Relaxed crystal structures

K4CuO4 (I-4), relaxed in r2SCAN:
{"group": "I-4", "cell": {"a": 7.918, "c": 5.643}, "sites": [["K", "8g", 0.23, 0.3549, 0.0737], ["Cu", "2a", 0, 0, 0], ["O", "8g", 0.1939, 0.028, 0.1694]]}

K4CuO4 (I4/m), relaxed in r2SCAN:
{"group": "I4/m", "cell": {"a": 7.764, "c": 5.303}, "sites": [["K", "8h", 0.207, 0.4118, 0], ["Cu", "2a", 0, 0, 0], ["O", "8h", 0.2242, 0.0704, 0]]}

Cs4CuO4 (C2/m), relaxed in PBE:
{"group": "C2/m", "cell": {"a": 10.702, "b": 6.662, "c": 7.141, "beta": 114.88}, "sites": [["Cs", "4i", 0.1923, 0, 0.5762], ["Cs", "4i", 0.3853, 0, 0.1489], ["Cu", "2a", 0, 0, 0], ["O", "8j", 0.1134, 0.1959, 0.172]]}

K4CuO4 (C2/m), relaxed in r2SCAN:
{"group": "C2/m", "cell": {"a": 8.835, "b": 6.212, "c": 5.999, "beta": 104.86}, "sites": [["K", "4i", 0.1855, 0, 0.6058], ["K", "4i", 0.3741, 0, 0.1494], ["Cu", "2a", 0, 0, 0], ["O", "8j", 0.1014, 0.205, 0.1993]]}

Rb4CuO4 (C2/m), relaxed in r2SCAN:
{"group": "C2/m", "cell": {"a": 9.425, "b": 6.445, "c": 6.193, "beta": 105.67}, "sites": [["Rb", "4i", 0.186, 0, 0.6112], ["Rb", "4i", 0.3777, 0, 0.1605], ["Cu", "2a", 0, 0, 0], ["O", "8j", 0.0998, 0.1986, 0.1911]]}

Na4CuO4 (C2/m), relaxed in r2SCAN:
{"group": "C2/m", "cell": {"a": 7.646, "b": 5.657, "c": 5.525, "beta": 103.13}, "sites": [["Na", "4i", 0.1915, 0, 0.5838], ["Na", "4i", 0.3747, 0, 0.1407], ["Cu", "2a", 0, 0, 0], ["O", "8j", 0.1107, 0.2221, 0.2146]]}

Cs2CuO2 (Immm), relaxed in r2SCAN:
{"group": "Immm", "cell": {"a": 4.321, "b": 4.438, "c": 13.675}, "sites": [["Cs", "4i", 0, 0, 0.3468], ["Cu", "2a", 0, 0, 0], ["O", "4i", 0, 0, 0.1257]]}

Cs3CuO3 (P-62m), relaxed in PBE:
{"group": "P-62m", "cell": {"a": 7.206, "c": 4.093}, "sites": [["Cs", "3g", 0.6266, 0, 0.5], ["Cu", "1a", 0, 0, 0], ["O", "3f", 0.2508, 0, 0]]}

Cs3CuO3 (P-62m), relaxed in r2SCAN:
{"group": "P-62m", "cell": {"a": 7.082, "c": 3.993}, "sites": [["Cs", "3g", 0.618, 0, 0.5], ["Cu", "1a", 0, 0, 0], ["O", "3f", 0.2519, 0, 0]]}

Rb3CuO3 (P-62m), relaxed in r2SCAN:
{"group": "P-62m", "cell": {"a": 6.666, "c": 3.78}, "sites": [["Rb", "3g", 0.609, 0, 0.5], ["Cu", "1a", 0, 0, 0], ["O", "3f", 0.2674, 0, 0]]}

CsCu3O4 (Cmmm), relaxed in PBE:
{"group": "Cmmm", "cell": {"a": 5.116, "b": 9.182, "c": 6.365}, "sites": [["Cs", "2d", 0, 0, 0.5], ["Cu", "2b", 0.5, 0, 0], ["Cu", "4e", 0.25, 0.25, 0], ["O", "8n", 0, 0.3468, 0.1908]]}

Cu3PdO4 (P2/m), relaxed in r2SCAN:
{"group": "P2/m", "cell": {"a": 4.099, "b": 5.193, "c": 4.202, "beta": 91.04}, "sites": [["Cu", "1a", 0, 0, 0], ["Cu", "1e", 0.5, 0.5, 0], ["Cu", "1f", 0, 0.5, 0.5], ["Pd", "1g", 0.5, 0, 0.5], ["O", "4o", 0.2409, 0.255, 0.7553]]}

Cu3MgO4 (P-1), relaxed in r2SCAN:
{"group": "P-1", "cell": {"a": 4.924, "b": 3.19, "c": 5.148, "alpha": 97.07, "beta": 101.3, "gamma": 93.04}, "sites": [["Mg", "1a", 0, 0, 0], ["Cu", "1f", 0.5, 0, 0.5], ["Cu", "1e", 0.5, 0.5, 0], ["Cu", "1g", 0, 0.5, 0.5], ["O", "2i", 0.7196, 0.1507, 0.2427], ["O", "2i", 0.2226, 0.5956, 0.2304]]}

Cs3CuO3 (R3), relaxed in PBE:
{"group": "R3", "cell": {"a": 7.52, "c": 12.484}, "sites": [["Cs", "9b", 0.0034, 0.3964, 0.02], ["Cu", "3a", 0, 0, -0.1045], ["O", "9b", 0.7659, 0.0111, -0.103]]}

Rb2CuO2 (Immm), relaxed in r2SCAN:
{"group": "Immm", "cell": {"a": 4.063, "b": 4.192, "c": 13.247}, "sites": [["Rb", "4i", 0, 0, 0.3447], ["Cu", "2a", 0, 0, 0], ["O", "4i", 0, 0, 0.1298]]}
